Relaxed structures: Mg3Al on amorphous HfSiO4

The learned potential PET-MAD made the oxide and the electrode by melting and quenching. DFT then relaxed the atoms toward forces of 0.1 eV/Å.

A periodic stack of oxide and electrode (Al14Hf19Mg42O76Si19), relaxed in r2SCAN:
170
Lattice="10.5 0 0 0 10.5 0 0 0 26.337" pbc="T T T"
O 7.256 5.377 0.039
O 3.428 5.652 0.008
O 5.361 3.64 0.109
Si 3.791 4.062 0.111
Si 6.493 6.818 0.153
Si 2.942 9.906 0.193
Si 6.974 3.79 0.27
O 3.296 8.327 0.261
O 7.465 7.969 0.681
O 6.725 0.238 0.809
O 0.26 6.485 0.785
Si 10.413 10.471 0.822
O 3.994 0.321 1.024
Si 3.684 6.911 1.012
O 1.559 10.187 1.084
O 5.283 6.81 1.261
O 7.704 3.347 1.627
O 3.245 3.542 1.551
O 9.641 9.306 1.579
O 10.403 1.327 1.728
Si 5.409 0.436 1.81
O 0.313 3.872 1.775
Hf 7.752 9.294 2.135
O 2.835 6.715 2.368
Hf 0.631 5.606 2.575
O 5.461 1.724 2.733
Hf 9.306 2.942 2.681
O 5.56 9.61 2.776
Hf 1.505 0.934 3.05
O 8.289 0.612 3.137
Si 3.298 3.659 3.151
O 3.001 2.118 3.696
O 2.149 4.649 3.698
O 9.556 4.812 3.716
O 7.451 8.3 3.833
O 4.645 4.087 3.925
O 0.26 2 4.226
O 1.54 9.998 4.227
O 5.214 6.851 4.41
O 8.133 2.749 4.536
Hf 3.211 6.424 4.506
O 1.067 6.858 4.46
Si 7.997 1.092 4.647
Hf 4.944 1.829 4.701
Hf 5.341 8.92 4.751
O 6.534 0.572 5.087
O 3.403 8.325 5.109
O 7.602 6.053 5.319
Si 7.857 7.667 5.279
O 4.086 0.15 5.414
O 9.392 8.04 5.513
O 9.124 0.651 5.736
Hf 8.977 4.467 5.684
Hf 5.71 5.09 5.724
Si 10.464 1.586 5.823
Si 0.239 7.182 5.836
O 5.437 3.064 6.134
Hf 2.326 9.748 6.111
O 3.771 5.593 6.235
O 6.755 8.446 6.217
O 1.192 0.845 6.518
O 10.237 5.787 6.469
O 10.111 2.976 6.586
O 1.144 8.138 6.817
Mg 6.48 2.719 7.756
Mg 4.221 6.217 8.18
Mg 6.488 8.519 8.297
Mg 10.224 3.178 8.586
Mg 7.304 5.288 8.777
Mg 0.899 7.93 8.978
Mg 2.194 4.466 9.801
Al 6.051 0.669 9.916
Mg 3.917 9.059 9.906
Mg 2.739 1.553 10.013
Al 7.965 2.685 10.066
Al 8.454 7.468 10.057
Mg 8.976 10.418 10.29
Al 10.174 5.548 10.389
Mg 5.288 3.395 10.517
Mg 5.511 6.426 11.163
Mg 10.435 2.49 11.427
Mg 2.305 6.862 11.55
Mg 6.952 9.08 11.996
Mg 1.629 9.728 11.958
Mg 8.129 4.742 12.127
Mg 4.432 0.796 12.291
Mg 3.109 3.653 12.42
Mg 7.329 1.64 12.496
Mg 9.68 7.605 12.505
Mg 0.675 4.981 13.048
Al 4.318 8.348 12.975
Al 9.679 10.497 13.27
Al 5.633 4.148 13.364
Al 1.581 1.661 13.57
Mg 6.662 6.666 13.957
Al 3.495 5.955 14.115
Mg 9.51 2.75 14.342
Al 6.121 10.334 14.442
Mg 1.243 7.939 14.555
Al 4.08 2.345 14.812
Mg 3.187 10.167 14.755
Al 6.763 2.576 15.11
Mg 9.456 5.849 15.077
Mg 8.509 8.666 15.069
Mg 1.692 3.687 15.607
Mg 0.484 0.305 15.817
Mg 4.875 8.014 15.88
Mg 5.064 4.769 16.22
Mg 8.134 0.698 16.578
Al 7.362 6.63 16.865
Mg 5.043 0.646 17.02
Mg 2.217 6.318 16.96
Mg 9.08 3.632 17.115
Mg 2.469 9.146 17.648
Mg 9.987 8.051 17.715
Al 6.903 9.011 18.004
Mg 1.365 1.16 18.766
Mg 4.721 7.186 18.755
Mg 3.24 4.282 18.881
O 9.274 4.389 19.011
Si 8.295 5.812 19.041
O 9.468 6.977 19.593
O 2.209 2.658 19.88
O 10.337 1.697 19.95
O 7.235 5.517 20.267
Hf 0.161 3.791 20.38
O 4.096 4.041 20.797
Mg 6.214 8.889 20.781
O 7.99 0.737 20.889
Si 10.046 6.92 21.146
Si 9.492 1.251 21.252
O 6.246 2.701 21.303
Si 3.003 2.957 21.297
O 1.054 7.471 21.385
Hf 5.975 4.679 21.513
O 10.053 5.344 21.52
Si 6.768 1.296 21.812
O 5.681 0.065 21.898
O 9.436 2.791 21.915
O 9.075 7.888 22.045
O 1.761 3.76 22.057
O 10.14 0.219 22.28
O 3.49 1.799 22.319
O 6.643 7.808 22.696
O 2.174 9.82 22.688
O 4.869 5.849 22.818
Hf 2.066 7.774 23.012
O 7.289 4.602 23.057
Hf 4.011 0.061 23.205
O 7.486 1.597 23.292
O 4.125 8.315 23.336
Si 8.155 8.064 23.373
Si 5.335 7.203 23.516
Hf 8.597 3.448 23.704
Hf 0.676 0.087 23.942
Hf 1.466 3.857 24.048
O 0.636 2.074 24.099
O 1.632 6.025 24.054
O 7.995 9.518 24.072
O 0.676 8.393 24.349
O 8.668 7.027 24.486
O 10.091 4.559 24.614
O 5.375 0.338 24.653
Hf 7.211 0.545 25.049
O 2.662 10.468 25.047
O 5.78 7.153 25.064
O 2.984 3.414 25.223
Hf 10.465 6.575 25.195
O 7.646 2.773 25.471
O 9.945 0.176 25.651

A periodic stack of oxide and electrode (Al14Hf19Mg42O76Si19), relaxed in r2SCAN:
170
Lattice="10.5 0 0 0 10.5 0 0 0 26.5336" pbc="T T T"
Si 4.716 5.533 0.128
Si 9.663 6.801 0.052
Hf 6.365 3.166 0.311
Si 2.152 6.961 0.431
O 9.293 8.383 0.434
O 9.547 0.84 0.527
O 5.778 6.619 0.639
O 4.235 0.159 0.696
O 6.718 1.281 0.776
O 6.328 9.142 0.818
O 2.239 8.463 1.095
Si 5.753 0.1 1.268
O 4.534 4.359 1.264
Hf 2.418 0.113 1.369
O 9.365 6.125 1.528
Si 5.983 7.807 1.701
O 0.664 3.888 1.923
O 2.354 6.117 1.862
Si 9.587 0.881 2.146
Hf 2.6 3.774 2.053
O 7.131 4.071 2.099
O 2.741 1.789 2.501
O 0.634 0.442 2.588
O 7.25 7.535 2.647
O 4.655 8.052 2.622
Hf 9.052 8.195 2.616
O 8.711 10.095 2.628
Hf 9.42 4.294 2.723
O 9.191 2.287 2.816
O 5.703 0.175 2.87
Hf 2.677 7.637 3.139
O 2.89 9.687 3.329
O 0.607 8.022 3.483
Si 6.455 4.321 3.587
O 5.53 5.685 3.673
O 2.872 4.243 3.981
O 5.635 3.052 4.179
O 10.353 5.285 4.197
Hf 4.882 9.797 4.334
Hf 1.825 0.794 4.367
O 7.793 4.576 4.499
O 9.011 8.458 4.846
O 3.606 7.061 4.941
Si 5.265 6.67 4.956
O 5.94 8.158 5.047
Si 0.119 8.487 5.024
O 3.7 0.785 5.163
O 1.393 2.486 5.24
Si 2.425 3.721 5.441
O 0.845 9.862 5.395
O 6.179 0.251 5.563
Si 0.139 5.619 5.734
Hf 5.32 2.061 5.852
O 0.66 7.219 5.942
Mg 7.403 9.202 6.103
O 1.593 4.957 6.192
O 5.846 5.843 6.21
O 3.665 3.326 6.436
Hf 7.487 4.813 6.637
O 6.91 2.948 6.749
O 9.411 5.324 6.695
Mg 2.591 6.771 6.816
Mg 3.733 3.604 8.561
Mg 7.059 2.619 8.799
Mg 5.483 8.629 8.88
Mg 8.134 10.265 9.31
Mg 3.055 6.633 9.619
Al 5.025 1.044 9.728
Mg 6.003 5.307 9.682
Mg 0.39 8.457 10.241
Mg 7.85 7.438 10.443
Al 8.622 4.284 10.598
Mg 3.229 9.675 10.754
Al 2.854 2.066 10.878
Mg 1.095 4.424 10.925
Mg 0.095 1.368 11.071
Al 6.249 9.841 11.518
Mg 5.1 7.298 11.608
Al 7.816 1.763 11.764
Mg 3.79 4.574 11.966
Mg 8.991 9.545 12.165
Mg 9.793 6.486 12.335
Mg 2.139 7.301 12.423
Mg 5.102 1.839 12.627
Mg 6.78 4.761 12.748
Mg 9.736 3.519 13.043
Al 1.306 9.976 12.956
Mg 4.127 9.533 13.543
Mg 2.113 2.216 13.594
Mg 7.188 7.726 13.741
Al 9.701 0.952 14.056
Al 6.962 0.024 14.2
Al 4.29 6.585 14.176
Mg 1.571 5.126 14.319
Al 4.533 3.803 14.696
Mg 10.062 8.488 14.822
Mg 8.994 5.556 14.933
Mg 7.325 2.779 15.103
Mg 4.648 1.006 15.583
Mg 2.422 8.078 15.652
Al 5.481 8.602 15.826
Mg 1.416 0.363 15.855
Mg 6.231 5.757 15.874
Mg 10.307 3.04 15.979
Al 2.702 2.908 16.492
Al 3.365 5.581 16.543
Mg 8.672 0.228 16.584
Mg 8.12 7.698 16.948
Mg 0.479 6.013 17.059
Al 8.301 4.669 17.435
Mg 5.295 4.068 17.992
Mg 0.245 8.981 18.106
Mg 3.74 9.437 18.16
Mg 0.316 1.557 18.68
Mg 7.869 2.327 18.772
Si 3.502 2.06 18.895
O 3.993 0.521 19.378
O 1.965 2.226 19.59
O 4.677 3.048 19.591
O 3.902 8.54 19.893
O 7.328 2.422 20.669
O 2.16 6.465 20.767
Si 3.53 7.338 20.856
O 10.213 1.758 20.972
Mg 10.326 10.105 21.059
O 4.807 6.372 21.165
Hf 4.136 10.296 21.441
O 3.514 1.762 21.565
Hf 1.613 2.217 21.596
Hf 5.421 2.625 21.614
O 1.538 4.137 21.919
Si 1.41 5.725 22.041
O 8.562 10.412 22.056
Hf 8.567 2.004 22.162
O 10.374 6.161 22.231
O 3.312 8.259 22.247
O 1.419 0.137 22.263
O 6.014 9.566 22.269
O 6.921 5.518 22.621
Si 5.355 5.801 22.587
O 4.655 4.304 22.73
Si 7.527 9.368 22.813
O 8.188 7.918 22.867
O 6.838 2.147 23.15
Hf 8.72 6.053 23.294
O 9.097 3.796 23.426
O 2.271 6.157 23.383
O 3.817 10.467 23.557
Si 3.258 7.417 23.69
O 4.774 6.79 23.771
Hf 5.58 0.799 23.928
O 2.116 2.254 24.058
Hf 1.887 10.267 24.167
O 9.201 1.442 24.355
Hf 4.008 3.344 24.409
O 7.381 9.928 24.397
O 0.067 9.522 24.611
O 2.632 8.447 24.74
Si 9.197 2.993 24.86
O 8.912 6.278 25.265
O 5.134 2.107 25.49
O 5.38 4.632 25.486
Si 1.527 2.453 25.598
O 0.126 3.223 25.601
Hf 9.065 10.151 25.567
O 8.033 3.409 25.891
O 1.645 0.851 26.083
O 3.386 6.313 26.125
O 0.756 6.663 26.265
O 2.64 3.298 26.373

A periodic stack of oxide and electrode (Al14Hf19Mg42O76Si19), relaxed in r2SCAN:
170
Lattice="10.5 0 0 0 10.5 0 0 0 27.0242" pbc="T T T"
O 8.935 3.775 0.038
O 3.541 10.21 0.02
O 1.545 3.266 0.379
Si 8.624 9.018 0.376
O 8.234 0.105 0.623
O 5.321 8.024 0.562
Hf 7.178 4.381 0.702
O 0.913 0.533 0.981
O 4.028 2.02 1.022
Hf 10.317 4.565 1.129
O 2.363 8.126 1.251
O 6.895 2.392 1.629
Si 7.335 0.811 1.747
O 8.424 8.176 1.729
Hf 4.436 9.233 1.789
Hf 1.883 1.944 1.89
O 5.419 4.576 1.993
O 8.485 5.243 2.012
O 5.894 0.128 2.071
O 0.336 6.444 2.363
O 0.104 2.983 2.508
Si 1.709 7.347 2.56
O 3.011 0.024 2.679
Hf 5.001 2.699 2.797
O 8.317 0.701 3.112
O 2.92 6.435 3.135
O 3.029 3.178 3.167
Hf 8.777 6.881 3.194
O 4.962 8.211 3.395
Hf 4.874 5.957 3.547
O 1.211 8.684 3.457
O 6.833 6.575 3.77
Si 2.022 10.056 3.893
O 1.23 1.037 3.999
Hf 9.847 2.248 4.255
O 8.326 8.684 4.329
O 5.609 4.048 4.446
O 4.538 1.67 4.509
Si 8.186 10.288 4.485
O 8.091 3.047 4.625
Hf 6.298 8.195 5.041
O 9.273 6.065 5.069
O 6.677 10.332 5.072
Hf 2.661 2.708 5.195
O 2.791 9.683 5.248
O 0.586 3.355 5.327
O 9.358 0.479 5.365
O 4.679 6.693 5.444
Si 6.795 3.552 5.485
O 1.57 6.854 6.041
O 2.828 4.413 6.101
Hf 3.196 7.923 6.199
Hf 4.995 0.669 6.269
O 7.289 4.774 6.42
Si 8.337 6.032 6.422
O 6.263 2.375 6.495
Hf 0.817 5.134 6.482
O 5.071 9.043 6.462
O 7.342 7.33 6.642
O 3.168 1.501 6.668
Mg 9.933 10.469 7.277
O 9.502 5.755 7.534
Mg 3.731 5.187 7.83
Mg 5.869 7.963 8.167
Mg 2.226 1.047 8.419
Mg 6.863 2.401 8.48
Al 1.557 3.834 9.042
Mg 9.812 2.165 9.086
Al 4.987 0.259 9.206
Mg 2.928 8.368 9.287
Mg 9.556 5.218 9.47
Mg 7.811 10.202 9.562
Mg 4.143 2.981 9.894
Mg 0.288 9.996 10.629
Al 6.846 3.783 11.117
Mg 4.715 5.791 11.11
Mg 5.408 8.812 11.169
Mg 7.468 6.674 11.265
Mg 3.204 0.323 11.358
Mg 1.788 5.249 11.428
Al 6.048 1.196 11.462
Mg 1.1 2.31 11.47
Al 8.718 1.681 11.634
Al 10.194 7.318 11.592
Mg 2.632 8.06 12.334
Mg 8.017 9.541 12.405
Mg 9.361 4.376 12.524
Mg 4.185 2.999 12.694
Mg 0.201 9.234 13.729
Al 3.454 5.616 13.841
Mg 4.914 0.061 13.919
Al 2.13 0.925 13.937
Al 1.432 3.685 13.898
Mg 6.405 4.937 13.936
Al 0.792 6.381 13.887
Mg 5.633 7.709 13.916
Mg 7.181 2.178 14.008
Mg 8.566 7.045 13.977
Al 9.97 1.526 14.059
Mg 2.649 8.283 15.324
Mg 8.03 9.738 15.29
Mg 4.086 3.084 15.488
Mg 9.402 4.521 15.496
Al 1.893 5.218 16.045
Al 3.3 0.458 16.326
Al 6.102 1.084 16.31
Mg 1.206 2.479 16.415
Mg 4.623 5.974 16.389
Mg 10.312 7.4 16.399
Mg 7.399 6.801 16.634
Mg 0.397 10.239 16.586
Mg 8.807 1.813 16.717
Mg 5.252 8.977 16.698
Mg 6.635 3.824 16.886
Mg 7.91 9.774 18.244
Mg 3.27 3.692 18.383
Mg 4.689 1.153 18.722
O 0.145 5.325 19.96
O 2.675 4.094 20.269
O 7.467 9.922 20.296
O 8.198 4.466 20.4
O 8.427 7.126 20.409
Si 9.203 5.71 20.645
O 5.272 1.006 20.748
Si 1.403 4.879 20.918
O 5.742 3.879 21.063
Si 6.803 0.647 21.172
O 7.674 2.006 21.172
Hf 4.18 2.8 21.261
Si 7.304 3.578 21.396
O 1.937 6.242 21.598
Hf 7.549 8.36 21.707
O 0.833 3.87 22.082
O 9.539 5.73 22.221
O 5.857 7.583 22.349
O 1.785 8.707 22.456
O 2.087 1.678 22.697
O 6.913 10.376 22.656
Si 1.94 7.166 22.905
O 3.283 3.868 23.03
O 7.601 3.918 22.959
O 5.256 2.209 23.212
Si 1.77 3.203 23.197
O 8.832 8.049 23.151
Hf 2.299 10.314 23.425
Si 9.544 6.633 23.54
O 3.44 6.952 23.577
Si 5.063 7.011 23.641
O 4.183 9.98 23.696
O 5.693 5.458 23.854
O 0.649 6.801 23.894
Hf 5.669 0.556 24.167
Si 7.232 4.79 24.266
O 8.467 5.823 24.531
Hf 4.569 3.662 24.64
O 1.247 3.44 24.706
O 5.53 7.758 24.984
O 1.512 10.065 25.102
O 3.829 1.903 25.38
O 6.575 3.787 25.406
O 3.306 4.602 25.813
Si 1.75 4.23 26.078
O 5.82 0.712 26.178
O 7.587 8.51 26.257
Si 6.297 7.548 26.417
O 0.773 5.409 26.576
Si 4.32 1.092 26.717
O 6.724 6.029 26.72
O 10.118 8.811 26.87
Hf 1.436 9.508 26.993
